Relaxed structures from a DFT study of the fcc Rh(111) / 7 atomic planes of hcp Ti(0001) / fcc Rh(111) junction

They can include metastable forms and reference structures, such as a clean host or a free molecule. Learned potentials proposed many of the starting structures, and made any amorphous part.

The stack (Rh158Ti91), relaxed in r2SCAN under constraints:
249
Lattice="10.6948 0 0 -5.3474 9.262 0 0 0 49" pbc="T T F"
Rh 0 1.544 6.5
Rh 2.674 1.544 6.5
Rh 5.347 1.544 6.5
Rh 8.021 1.544 6.5
Rh -1.337 3.859 6.5
Rh 1.337 3.859 6.5
Rh 4.011 3.859 6.5
Rh 6.684 3.859 6.5
Rh -2.674 6.175 6.5
Rh 0 6.175 6.5
Rh 2.674 6.175 6.5
Rh 5.347 6.175 6.5
Rh -4.011 8.49 6.5
Rh -1.337 8.49 6.5
Rh 1.337 8.49 6.5
Rh 4.011 8.49 6.5
Rh 1.337 0.772 8.7
Rh 4.011 0.772 8.7
Rh 6.684 0.772 8.7
Rh 9.358 0.772 8.7
Rh 0 3.087 8.7
Rh 2.674 3.087 8.7
Rh 5.347 3.087 8.7
Rh 8.021 3.087 8.7
Rh -1.337 5.403 8.7
Rh 1.337 5.403 8.7
Rh 4.011 5.403 8.7
Rh 6.684 5.403 8.7
Rh -2.674 7.718 8.7
Rh 0 7.718 8.7
Rh 2.674 7.718 8.7
Rh 5.347 7.718 8.7
Rh 9.356 2.315 10.829
Rh 2.676 0.005 10.888
Rh 1.342 2.318 10.867
Rh 4.014 2.315 10.88
Rh 6.68 2.316 10.869
Rh 0.001 4.633 10.87
Rh 2.67 4.627 10.876
Rh 5.35 4.631 10.875
Rh 8.014 4.635 10.865
Rh -1.346 6.947 10.887
Rh 1.332 6.941 10.881
Rh 4.006 6.95 10.876
Rh -4.015 6.952 10.881
Rh 0 9.255 10.888
Rh 2.671 9.256 10.866
Rh 5.346 9.259 10.87
Rh 0.009 1.543 12.991
Rh 8.014 1.538 12.992
Rh -1.344 3.869 12.991
Rh 5.358 1.532 13.089
Rh 2.68 1.552 13.113
Rh 1.322 3.844 13.101
Rh 4.034 3.854 13.076
Rh 6.702 3.857 13.099
Rh -2.684 6.178 13.114
Rh -0.018 6.172 13.088
Rh 2.656 6.157 13.076
Rh 5.339 6.2 13.076
Rh -4.007 8.507 13.09
Rh -1.337 8.491 13.124
Rh 1.339 8.482 13.112
Rh 4.002 8.51 13.101
Rh -1.33 2.317 15.143
Rh 5.511 3.025 15.324
Rh 1.205 5.298 15.325
Rh 4.013 5.403 15.298
Rh 5.324 7.888 15.326
Rh 4.043 0.782 15.412
Rh 6.975 0.776 15.351
Rh 1.191 1.02 15.352
Rh 2.737 3.172 15.361
Rh -1.474 5.152 15.352
Rh 6.583 5.415 15.358
Rh 2.718 7.623 15.359
Rh -2.695 7.741 15.411
Rh -0.005 7.688 15.411
Ti 9.103 0.479 16.661
Ti 0.388 3.016 16.663
Ti 7.897 3.458 16.66
Ti 5.9 1.364 17.39
Ti 3.077 2.001 17.411
Ti 5.081 4.154 17.384
Ti 2.397 5.106 17.385
Ti -0.428 5.792 17.39
Ti -3.266 6.294 17.408
Ti 4.562 6.954 17.386
Ti 1.535 7.918 17.409
Ti -4.125 9.058 17.389
Ti -1.334 8.492 17.464
Ti -0.094 1.174 19.498
Ti 7.754 1.815 19.495
Ti -0.963 3.961 19.495
Ti 1.866 3.318 19.562
Ti 6.896 4.587 19.559
Ti 3.279 8.309 19.562
Ti 2.778 0.415 19.687
Ti 4.779 2.561 19.68
Ti 4.015 5.404 19.683
Ti 1.169 6.165 19.681
Ti -1.743 6.829 19.687
Ti 6.095 7.489 19.68
Ti 0.312 8.968 19.687
Ti 8.96 0.67 21.819
Ti 0.296 2.791 21.819
Ti 8.139 3.489 21.814
Ti 6.1 1.386 21.922
Ti 3.162 2.096 21.939
Ti -0.504 5.607 21.922
Ti -3.393 6.321 21.937
Ti 1.575 7.794 21.941
Ti -4.242 9.215 21.924
Ti 5.277 4.243 21.952
Ti 2.38 4.891 21.953
Ti 4.389 7.079 21.953
Ti -1.332 8.494 21.97
Ti 2.769 0.419 24.233
Ti -0.104 1.131 24.194
Ti 7.719 1.852 24.193
Ti 4.821 2.555 24.214
Ti 1.941 3.261 24.221
Ti -0.92 3.966 24.193
Ti 6.915 4.68 24.212
Ti 4.015 5.411 24.244
Ti 1.145 6.124 24.224
Ti -1.739 6.825 24.22
Ti 6.073 7.538 24.224
Ti 3.192 8.275 24.222
Ti 0.315 8.973 24.23
Ti 8.949 0.662 26.491
Ti 6.076 1.368 26.507
Ti 3.202 2.073 26.531
Ti 0.317 2.789 26.497
Ti 8.137 3.505 26.492
Ti 5.256 4.215 26.508
Ti 2.374 4.922 26.523
Ti -0.506 5.635 26.501
Ti -3.393 6.359 26.512
Ti 4.428 7.075 26.524
Ti 1.543 7.776 26.521
Ti -1.34 8.49 26.531
Ti -4.214 9.212 26.526
Ti -0.142 1.145 28.817
Ti 7.7 1.833 28.811
Ti 4.875 2.586 28.824
Ti 1.979 3.25 28.848
Ti -0.899 3.971 28.81
Ti 6.897 4.714 28.813
Ti -1.729 6.782 28.82
Ti 0.288 8.963 28.848
Ti 2.78 0.416 28.878
Ti 4.039 5.411 28.858
Ti 1.134 6.095 28.856
Ti 6.081 7.567 28.851
Ti 3.177 8.273 28.853
Ti 1.037 0.051 31.135
Ti 8.886 0.685 31.144
Ti 6.089 1.265 31.122
Ti 3.34 2.111 31.136
Ti 0.395 2.856 31.117
Ti 8.132 3.507 31.071
Ti 5.316 4.265 31.147
Ti 2.452 4.95 31.122
Ti -0.496 5.57 31.146
Ti -3.476 6.396 31.121
Ti 4.375 7.126 31.119
Ti 1.527 7.707 31.117
Ti -1.376 8.355 31.134
Rh 0.074 1.896 33.226
Rh 8.132 1.998 33.185
Rh 5.437 2.052 33.229
Rh -1.232 4.256 33.187
Rh 1.375 4.279 33.196
Rh 4.045 4.256 33.2
Rh 6.841 4.282 33.187
Rh 5.515 6.527 33.191
Rh -2.461 6.588 33.226
Rh 2.796 6.599 33.169
Rh 0.144 6.689 33.196
Rh 4.206 8.852 33.196
Rh 1.505 8.988 33.192
Rh 2.714 1.945 33.326
Rh -3.817 8.852 33.317
Rh -1.186 9.004 33.315
Rh 0.131 0.391 35.513
Rh 5.499 0.448 35.515
Rh 8.166 0.413 35.487
Rh -1.218 2.731 35.485
Rh 6.803 2.75 35.485
Rh 1.426 2.752 35.516
Rh 4.101 2.75 35.514
Rh 5.45 5.044 35.487
Rh -2.54 5.057 35.485
Rh 0.123 5.08 35.487
Rh 2.775 5.065 35.492
Rh -3.882 7.337 35.514
Rh 4.137 7.348 35.492
Rh -1.189 7.395 35.512
Rh 1.478 7.385 35.491
Rh 2.798 0.424 35.551
Rh 1.455 1.194 37.711
Rh 4.135 1.202 37.711
Rh 6.817 1.202 37.697
Rh 9.485 1.192 37.699
Rh 0.113 3.516 37.697
Rh 2.784 3.515 37.704
Rh 5.466 3.51 37.699
Rh 8.144 3.511 37.694
Rh -1.213 5.832 37.698
Rh 1.456 5.833 37.698
Rh 4.131 5.821 37.698
Rh 6.808 5.816 37.697
Rh -2.546 8.139 37.71
Rh 2.804 8.143 37.698
Rh 5.475 8.13 37.704
Rh 0.133 8.152 37.703
Rh 0.126 1.969 39.872
Rh 2.799 1.969 39.872
Rh 5.473 1.969 39.872
Rh 8.147 1.969 39.872
Rh -1.211 4.284 39.872
Rh 1.462 4.284 39.872
Rh 4.136 4.284 39.872
Rh 6.81 4.284 39.872
Rh -2.548 6.599 39.872
Rh 0.126 6.599 39.872
Rh 2.799 6.599 39.872
Rh 5.473 6.599 39.872
Rh -3.885 8.915 39.872
Rh -1.211 8.915 39.872
Rh 1.462 8.915 39.872
Rh 4.136 8.915 39.872
Rh 0.126 0.425 42.073
Rh 2.799 0.425 42.073
Rh 5.473 0.425 42.073
Rh 8.147 0.425 42.073
Rh -1.211 2.74 42.073
Rh 1.462 2.74 42.073
Rh 4.136 2.74 42.073
Rh 6.81 2.74 42.073
Rh -2.548 5.056 42.073
Rh 0.126 5.056 42.073
Rh 2.799 5.056 42.073
Rh 5.473 5.056 42.073
Rh -3.885 7.371 42.073
Rh -1.211 7.371 42.073
Rh 1.462 7.371 42.073
Rh 4.136 7.371 42.073

The stack (Rh156Ti91), relaxed in r2SCAN under constraints:
247
Lattice="10.6948 0 0 -5.3474 9.262 0 0 0 49" pbc="T T F"
Rh 0.854 1.737 6.5
Rh 3.527 1.737 6.5
Rh 6.201 1.737 6.5
Rh 8.875 1.737 6.5
Rh -0.483 4.053 6.5
Rh 2.19 4.053 6.5
Rh 4.864 4.053 6.5
Rh 7.538 4.053 6.5
Rh -1.82 6.368 6.5
Rh 0.854 6.368 6.5
Rh 3.527 6.368 6.5
Rh 6.201 6.368 6.5
Rh -3.157 8.684 6.5
Rh -0.483 8.684 6.5
Rh 2.19 8.684 6.5
Rh 4.864 8.684 6.5
Rh -0.483 0.965 8.7
Rh 2.19 0.965 8.7
Rh 4.864 0.965 8.7
Rh 7.538 0.965 8.7
Rh -1.82 3.281 8.7
Rh 0.854 3.281 8.7
Rh 3.527 3.281 8.7
Rh 6.201 3.281 8.7
Rh -3.157 5.596 8.7
Rh -0.483 5.596 8.7
Rh 2.19 5.596 8.7
Rh 4.864 5.596 8.7
Rh -4.494 7.912 8.7
Rh -1.82 7.912 8.7
Rh 0.854 7.912 8.7
Rh 3.527 7.912 8.7
Rh 7.537 2.509 10.828
Rh 0.857 0.199 10.887
Rh 3.528 0.187 10.887
Rh 6.199 0.188 10.865
Rh 8.874 0.191 10.869
Rh -0.478 2.512 10.866
Rh 2.195 2.509 10.88
Rh 4.86 2.51 10.869
Rh -1.819 4.827 10.869
Rh 0.85 4.821 10.876
Rh 3.531 4.825 10.874
Rh 6.194 4.829 10.865
Rh -3.165 7.141 10.886
Rh -0.488 7.135 10.88
Rh 2.187 7.144 10.876
Rh 4.861 7.146 10.88
Rh 6.196 1.732 12.991
Rh 8.884 1.737 12.989
Rh 7.532 4.064 12.99
Rh 0.861 1.746 13.111
Rh 3.54 1.726 13.089
Rh -0.497 4.038 13.1
Rh 2.215 4.049 13.074
Rh 4.883 4.052 13.098
Rh -1.836 6.366 13.087
Rh 0.837 6.351 13.074
Rh 3.521 6.394 13.075
Rh 6.193 6.372 13.112
Rh -3.156 8.685 13.122
Rh -0.479 8.677 13.111
Rh 2.184 8.705 13.099
Rh 4.87 8.702 13.088
Rh 7.549 2.515 15.14
Rh 5.16 0.971 15.349
Rh -0.629 1.218 15.35
Rh 3.693 3.22 15.323
Rh -0.612 5.492 15.322
Rh 2.197 5.597 15.296
Rh 3.508 8.084 15.323
Rh 2.225 0.977 15.409
Rh 0.92 3.367 15.358
Rh 7.404 5.348 15.35
Rh 4.767 5.609 15.357
Rh 0.902 7.817 15.356
Rh -4.511 7.936 15.407
Rh -1.821 7.883 15.407
Ti 7.291 0.674 16.656
Ti -1.426 3.213 16.662
Ti 6.082 3.653 16.659
Ti 4.086 1.561 17.386
Ti 1.264 2.2 17.407
Ti 3.269 4.352 17.383
Ti 0.586 5.305 17.379
Ti -2.239 5.989 17.386
Ti 5.618 6.489 17.406
Ti 2.751 7.152 17.383
Ti -0.276 8.117 17.405
Ti 4.76 9.253 17.382
Ti -3.145 8.687 17.46
Ti 8.797 1.372 19.491
Ti 5.948 2.013 19.484
Ti 7.92 4.157 19.489
Ti 0.058 3.522 19.557
Ti 5.085 4.786 19.561
Ti 1.472 8.508 19.557
Ti 0.969 0.615 19.68
Ti 2.969 2.762 19.676
Ti 2.205 5.604 19.68
Ti -0.64 6.363 19.672
Ti -3.554 7.026 19.683
Ti 4.289 7.689 19.676
Ti -1.498 9.166 19.679
Ti 7.152 0.874 21.805
Ti -1.511 2.989 21.805
Ti 6.328 3.687 21.809
Ti 9.995 0.146 21.916
Ti 4.294 1.592 21.905
Ti 1.357 2.295 21.927
Ti 0.576 5.096 21.946
Ti -2.308 5.804 21.909
Ti 5.494 6.514 21.942
Ti -0.223 7.992 21.924
Ti 3.467 4.446 21.957
Ti 2.592 7.277 21.954
Ti -3.141 8.686 21.957
Ti 0.968 0.626 24.213
Ti 8.787 1.324 24.178
Ti 5.922 2.039 24.183
Ti 3.026 2.777 24.208
Ti 0.136 3.471 24.199
Ti 7.96 4.17 24.178
Ti 5.095 4.88 24.225
Ti 2.217 5.612 24.246
Ti -0.676 6.327 24.205
Ti -3.566 7.011 24.214
Ti 4.272 7.723 24.229
Ti 1.41 8.459 24.205
Ti -1.485 9.179 24.192
Ti -1.494 2.983 26.439
Ti 10.023 0.105 26.498
Ti 7.141 0.826 26.467
Ti 4.235 1.584 26.468
Ti 1.421 2.293 26.485
Ti 6.299 3.715 26.483
Ti 0.593 5.147 26.505
Ti -2.338 5.851 26.479
Ti -0.23 8.002 26.471
Ti -3.127 8.652 26.471
Ti 3.455 4.433 26.609
Ti 5.483 6.555 26.605
Ti 2.632 7.25 26.609
Ti 1.007 0.661 28.736
Ti 8.79 1.324 28.728
Ti 5.937 1.99 28.735
Ti 0.152 3.464 28.729
Ti 7.968 4.176 28.727
Ti -0.727 6.321 28.739
Ti -1.493 9.167 28.735
Ti 3.12 2.808 28.86
Ti 5.098 4.934 28.919
Ti 2.248 5.576 28.929
Ti -3.637 7.077 28.855
Ti 4.225 7.72 28.926
Ti 1.39 8.351 28.854
Ti -1.494 2.986 30.948
Ti 10.107 0.288 31.028
Ti 7.269 0.789 31.007
Ti 4.403 1.449 31.03
Ti 1.376 2.413 31.007
Ti 6.411 3.553 31.026
Ti 0.392 5.12 31.028
Ti -2.43 5.759 31.005
Ti -0.427 7.911 31.032
Ti -3.11 8.863 31.031
Ti 3.597 4.234 31.755
Ti 5.575 6.772 31.752
Ti 2.389 7.213 31.753
Rh -0.165 2.181 33.004
Rh 7.841 2.233 33.003
Rh -1.466 4.536 33.002
Rh 2.558 2.114 33.056
Rh 5.165 2.381 33.088
Rh 1.468 4.529 33.064
Rh 6.377 4.776 33.061
Rh 0.003 6.779 33.09
Rh -2.77 6.927 33.054
Rh 3.713 8.904 33.062
Rh -4.303 9.051 33.09
Rh -1.494 9.156 33.116
Rh 1.076 9.168 33.055
Rh 3.857 6.073 33.272
Rh 2.496 0.647 35.338
Rh -0.177 0.662 35.326
Rh 5.18 0.69 35.337
Rh 7.852 0.668 35.299
Rh -1.497 2.982 35.289
Rh 1.179 2.973 35.301
Rh 3.843 3.001 35.313
Rh 6.529 2.998 35.323
Rh -2.827 5.304 35.301
Rh -0.149 5.284 35.323
Rh -4.185 7.596 35.312
Rh -1.473 7.607 35.338
Rh 1.195 7.61 35.314
Rh 2.507 5.29 35.421
Rh 5.196 5.296 35.422
Rh 3.844 7.622 35.422
Rh 1.172 1.431 37.532
Rh 3.847 1.44 37.536
Rh 6.521 1.442 37.531
Rh 9.189 1.437 37.525
Rh -0.159 3.745 37.525
Rh 2.511 3.746 37.547
Rh 5.186 3.749 37.543
Rh 7.864 3.757 37.525
Rh -1.492 6.066 37.532
Rh 1.173 6.068 37.543
Rh 6.53 6.069 37.546
Rh -2.837 8.378 37.536
Rh -0.157 8.383 37.538
Rh 2.507 8.387 37.547
Rh 5.189 8.384 37.543
Rh 3.85 6.067 37.584
Rh -0.159 2.208 39.711
Rh 2.514 2.208 39.711
Rh 5.188 2.208 39.711
Rh 7.862 2.208 39.711
Rh -1.496 4.523 39.711
Rh 1.178 4.523 39.711
Rh 3.851 4.523 39.711
Rh 6.525 4.523 39.711
Rh -2.833 6.839 39.711
Rh -0.159 6.839 39.711
Rh 2.514 6.839 39.711
Rh 5.188 6.839 39.711
Rh -4.17 9.154 39.711
Rh -1.496 9.154 39.711
Rh 1.178 9.154 39.711
Rh 3.851 9.154 39.711
Rh -0.159 0.664 41.912
Rh 2.514 0.664 41.912
Rh 5.188 0.664 41.912
Rh 7.862 0.664 41.912
Rh -1.496 2.979 41.912
Rh 1.178 2.979 41.912
Rh 3.851 2.979 41.912
Rh 6.525 2.979 41.912
Rh -2.833 5.295 41.912
Rh -0.159 5.295 41.912
Rh 2.514 5.295 41.912
Rh 5.188 5.295 41.912
Rh -4.17 7.61 41.912
Rh -1.496 7.61 41.912
Rh 1.178 7.61 41.912
Rh 3.851 7.61 41.912

The stack (Rh157Ti91), relaxed in r2SCAN under constraints:
248
Lattice="10.6948 0 0 -5.3474 9.262 0 0 0 49" pbc="T T F"
Rh 0 1.544 6.5
Rh 2.674 1.544 6.5
Rh 5.347 1.544 6.5
Rh 8.021 1.544 6.5
Rh -1.337 3.859 6.5
Rh 1.337 3.859 6.5
Rh 4.011 3.859 6.5
Rh 6.684 3.859 6.5
Rh -2.674 6.175 6.5
Rh 0 6.175 6.5
Rh 2.674 6.175 6.5
Rh 5.347 6.175 6.5
Rh -4.011 8.49 6.5
Rh -1.337 8.49 6.5
Rh 1.337 8.49 6.5
Rh 4.011 8.49 6.5
Rh 1.337 0.772 8.7
Rh 4.011 0.772 8.7
Rh 6.684 0.772 8.7
Rh 9.358 0.772 8.7
Rh 0 3.087 8.7
Rh 2.674 3.087 8.7
Rh 5.347 3.087 8.7
Rh 8.021 3.087 8.7
Rh -1.337 5.403 8.7
Rh 1.337 5.403 8.7
Rh 4.011 5.403 8.7
Rh 6.684 5.403 8.7
Rh -2.674 7.718 8.7
Rh 0 7.718 8.7
Rh 2.674 7.718 8.7
Rh 5.347 7.718 8.7
Rh 8.018 0.005 10.844
Rh 4.007 6.942 10.844
Rh -5.342 9.261 10.844
Rh 5.35 0.004 10.879
Rh -1.339 2.32 10.875
Rh 1.338 2.31 10.88
Rh 4.009 2.315 10.883
Rh 6.68 2.326 10.866
Rh -2.676 4.634 10.895
Rh -0.003 4.627 10.894
Rh 2.666 4.623 10.867
Rh 5.341 4.631 10.879
Rh -4.006 6.944 10.874
Rh -1.333 6.946 10.895
Rh 1.333 6.943 10.875
Rh -2.664 9.26 10.866
Rh 0.008 1.53 13.042
Rh 8.009 1.573 13.019
Rh 2.658 6.151 13.017
Rh 5.335 6.176 13.039
Rh -3.977 8.486 13.017
Rh 1.348 8.505 13.041
Rh 4.013 8.491 12.993
Rh 2.687 1.518 13.091
Rh 5.364 1.567 13.089
Rh 1.325 3.833 13.116
Rh -1.336 3.851 13.129
Rh 3.986 3.861 13.091
Rh 6.67 3.885 13.117
Rh -2.676 6.18 13.13
Rh 0.011 6.177 13.13
Rh -1.303 8.491 13.116
Rh 8.096 0.103 15.244
Rh 3.9 6.948 15.244
Rh -5.278 9.154 15.245
Rh 1.525 5.341 15.35
Rh 4.223 0.805 15.362
Rh -0.081 2.864 15.383
Rh 2.613 2.894 15.363
Rh 7.892 2.97 15.351
Rh 5.226 3.244 15.362
Rh -1.329 5.403 15.421
Rh 6.538 5.599 15.382
Rh 0.252 7.751 15.382
Rh -2.7 7.9 15.35
Ti 1.924 0.549 16.701
Ti 6.607 1.382 16.702
Ti 3.546 5.017 16.7
Ti 9.693 1.03 17.051
Ti 5.422 7.315 17.055
Ti 2.308 7.869 17.053
Ti 1.19 3.253 17.383
Ti -1.696 3.781 17.373
Ti 6.257 4.305 17.379
Ti 0.273 5.889 17.368
Ti -2.539 6.541 17.37
Ti -0.714 8.654 17.383
Ti 4.027 2.315 17.466
Ti 0.724 1.358 19.422
Ti 4.855 5.662 19.422
Ti 1.166 9.198 19.423
Ti 8.496 2.05 19.514
Ti 2.032 6.315 19.51
Ti -3.777 7.849 19.514
Ti 4.032 8.495 19.503
Ti 3.524 0.667 19.6
Ti 5.718 2.706 19.598
Ti 2.856 3.583 19.597
Ti -0.108 4.208 19.645
Ti 7.736 4.96 19.643
Ti -0.881 7.05 19.644
Ti 1.943 0.17 21.811
Ti 9.805 0.911 21.795
Ti 6.946 1.577 21.808
Ti 3.224 5.206 21.803
Ti 5.279 7.291 21.793
Ti 2.372 8.02 21.791
Ti 4.038 2.318 21.909
Ti 1.178 2.992 21.852
Ti -1.748 3.716 21.881
Ti 6.054 4.457 21.853
Ti 0.369 5.875 21.881
Ti -2.555 6.624 21.882
Ti -0.468 8.767 21.855
Ti 0.748 1.369 24.14
Ti 5.704 2.787 24.146
Ti 2.799 3.527 24.145
Ti -0.076 4.211 24.144
Ti 4.863 5.639 24.13
Ti 1.997 6.372 24.146
Ti 4.039 8.499 24.117
Ti 1.155 9.212 24.139
Ti 3.611 0.646 24.156
Ti 8.569 2.069 24.157
Ti 7.74 4.932 24.155
Ti -0.893 7.082 24.155
Ti -3.787 7.782 24.156
Ti 1.983 0.18 26.444
Ti 9.798 0.885 26.445
Ti 4.043 2.322 26.436
Ti 1.164 3.026 26.441
Ti 6.106 4.462 26.44
Ti 3.221 5.168 26.43
Ti 0.343 5.88 26.434
Ti -2.533 6.591 26.45
Ti 5.266 7.307 26.421
Ti 2.399 8.03 26.427
Ti -0.478 8.737 26.449
Ti 6.927 1.616 26.451
Ti -1.708 3.739 26.46
Ti 5.646 2.81 28.749
Ti 2.794 3.495 28.747
Ti 4.885 5.636 28.741
Ti 1.987 6.384 28.741
Ti 4.054 8.451 28.748
Ti 3.618 0.675 28.786
Ti 0.727 1.363 28.776
Ti 8.571 2.084 28.803
Ti -0.03 4.253 28.755
Ti 7.767 4.916 28.78
Ti -0.87 7.076 28.785
Ti -3.775 7.758 28.78
Ti 1.173 9.233 28.777
Ti 1.967 0.108 31.045
Ti 6.174 4.52 31.044
Ti 3.222 5.171 31.002
Ti -0.527 8.788 31.048
Ti 9.753 0.761 31.063
Ti 6.823 1.714 31.061
Ti 3.981 2.344 31.08
Ti 1.182 2.922 31.054
Ti -1.571 3.78 31.069
Ti 0.412 5.928 31.076
Ti -2.455 6.617 31.053
Ti 5.291 7.235 31.072
Ti 2.313 8.064 31.053
Rh 4.676 1.245 33.127
Rh 1.976 1.381 33.123
Rh 3.255 3.654 33.118
Rh -0.837 5.911 33.132
Rh 1.96 5.938 33.116
Rh 4.585 5.91 33.117
Rh 7.191 5.927 33.128
Rh 0.632 8.181 33.119
Rh -4.735 8.339 33.123
Rh -2.085 8.255 33.1
Rh 7.352 1.241 33.235
Rh -0.712 1.394 33.245
Rh 5.896 3.551 33.155
Rh 0.558 3.708 33.163
Rh 3.355 8.239 33.154
Rh 8.537 3.597 33.267
Rh 5.949 2.043 35.442
Rh 0.622 2.101 35.447
Rh 3.288 2.066 35.418
Rh -0.776 4.404 35.448
Rh 1.925 4.404 35.416
Rh 4.599 4.383 35.415
Rh 7.243 4.403 35.449
Rh -2.104 6.719 35.424
Rh 0.57 6.698 35.418
Rh 3.275 6.71 35.415
Rh 5.939 6.733 35.416
Rh -3.401 9.039 35.421
Rh -0.742 9.003 35.422
Rh 1.934 8.99 35.441
Rh 4.627 9.047 35.441
Rh 8.615 2.075 35.481
Rh 0.601 0.543 37.634
Rh 3.272 0.534 37.629
Rh 5.944 0.521 37.634
Rh 8.618 0.529 37.641
Rh 4.607 2.845 37.629
Rh 7.272 2.846 37.642
Rh -0.743 2.854 37.643
Rh 1.938 2.856 37.629
Rh -2.095 5.168 37.636
Rh 0.588 5.163 37.631
Rh 3.266 5.164 37.625
Rh 5.929 5.169 37.628
Rh -3.423 7.486 37.629
Rh -0.748 7.474 37.629
Rh 1.93 7.47 37.627
Rh 4.603 7.485 37.629
Rh -0.743 1.305 39.804
Rh 1.931 1.305 39.804
Rh 4.605 1.305 39.804
Rh 7.278 1.305 39.804
Rh -2.08 3.621 39.804
Rh 0.594 3.621 39.804
Rh 3.268 3.621 39.804
Rh 5.941 3.621 39.804
Rh -3.417 5.936 39.804
Rh -0.743 5.936 39.804
Rh 1.931 5.936 39.804
Rh 4.605 5.936 39.804
Rh -4.753 8.252 39.804
Rh -2.08 8.252 39.804
Rh 0.594 8.252 39.804
Rh 3.268 8.252 39.804
Rh 0.594 2.077 42.004
Rh 3.268 2.077 42.004
Rh 5.941 2.077 42.004
Rh 8.615 2.077 42.004
Rh -0.743 4.393 42.004
Rh 1.931 4.393 42.004
Rh 4.605 4.393 42.004
Rh 7.278 4.393 42.004
Rh -2.08 6.708 42.004
Rh 0.594 6.708 42.004
Rh 3.268 6.708 42.004
Rh 5.941 6.708 42.004
Rh -3.417 9.024 42.004
Rh -0.743 9.024 42.004
Rh 1.931 9.024 42.004
Rh 4.605 9.024 42.004
